Relaxed crystal structures

BaBe2P2 (I4/mmm), relaxed in HSE06:
{"group": "I4/mmm", "cell": {"a": 3.736, "c": 12.811}, "sites": [["Ba", "2a", 0, 0, 0], ["Be", "4d", 0, 0.5, 0.25], ["P", "4e", 0, 0, 0.3465]]}

Ba2CdP2 (Cmc21), relaxed in HSE06:
{"group": "Cmc2_1", "cell": {"a": 4.483, "b": 17.065, "c": 8.005}, "sites": [["Ba", "4a", 0, 0.2962, 0.605], ["Ba", "4a", 0, 0.4587, 0.2657], ["Cd", "4a", 0, 0.0946, 0.4129], ["P", "4a", 0, 0.0576, 0.0711], ["P", "4a", 0, 0.3292, -0.01]]}

Sr2CdP2 (Cmc21), relaxed in HSE06:
{"group": "Cmc2_1", "cell": {"a": 4.337, "b": 16.545, "c": 7.542}, "sites": [["Sr", "4a", 0, 0.2967, 0.605], ["Sr", "4a", 0, 0.4624, 0.2605], ["Cd", "4a", 0, 0.0962, 0.4142], ["P", "4a", 0, 0.0605, 0.0589], ["P", "4a", 0, 0.3253, 0.0027]]}

BaMgCdP2 (P3m1), relaxed in HSE06:
{"group": "P3m1", "cell": {"a": 4.391, "c": 7.571}, "sites": [["Ba", "1a", 0, 0, 0], ["Cd", "1b", "1/3", "2/3", 0.6287], ["P", "1b", "1/3", "2/3", 0.2741], ["Mg", "1c", "2/3", "1/3", 0.3787], ["P", "1c", "2/3", "1/3", 0.7315]]}

BaMgZnP2 (P3m1), relaxed in HSE06:
{"group": "P3m1", "cell": {"a": 4.267, "c": 7.487}, "sites": [["Ba", "1a", 0, 0, 0], ["Zn", "1b", "1/3", "2/3", 0.6257], ["P", "1b", "1/3", "2/3", 0.287], ["Mg", "1c", "2/3", "1/3", 0.3852], ["P", "1c", "2/3", "1/3", 0.7269]]}

Ba2MgP2 (Cmc21), relaxed in HSE06:
{"group": "Cmc2_1", "cell": {"a": 4.469, "b": 16.947, "c": 8.034}, "sites": [["Ba", "4a", 0, 0.2961, 0.605], ["Ba", "4a", 0, 0.4568, 0.2718], ["Mg", "4a", 0, 0.0924, 0.414], ["P", "4a", 0, 0.055, 0.0793], ["P", "4a", 0, 0.3331, -0.0154]]}

BaCaCdP2 (Cmc21), relaxed in HSE06:
{"group": "Cmc2_1", "cell": {"a": 4.246, "b": 15.242, "c": 8.223}, "sites": [["Ca", "4a", 0, 0.3063, 0.605], ["Ba", "4a", 0, 0.4334, 0.248], ["Cd", "4a", 0, 0.1009, 0.3917], ["P", "4a", 0, 0.0536, 0.067], ["P", "4a", 0, 0.3009, -0.0518]]}

BaCaCdP2 (Cmc21), relaxed in HSE06:
{"group": "Cmc2_1", "cell": {"a": 4.34, "b": 17.421, "c": 7.037}, "sites": [["Ba", "4a", 0, 0.3012, 0.605], ["Ca", "4a", 0, 0.4717, 0.2929], ["Cd", "4a", 0, 0.0945, 0.4604], ["P", "4a", 0, 0.0544, 0.0854], ["P", "4a", 0, 0.3337, 0.0656]]}
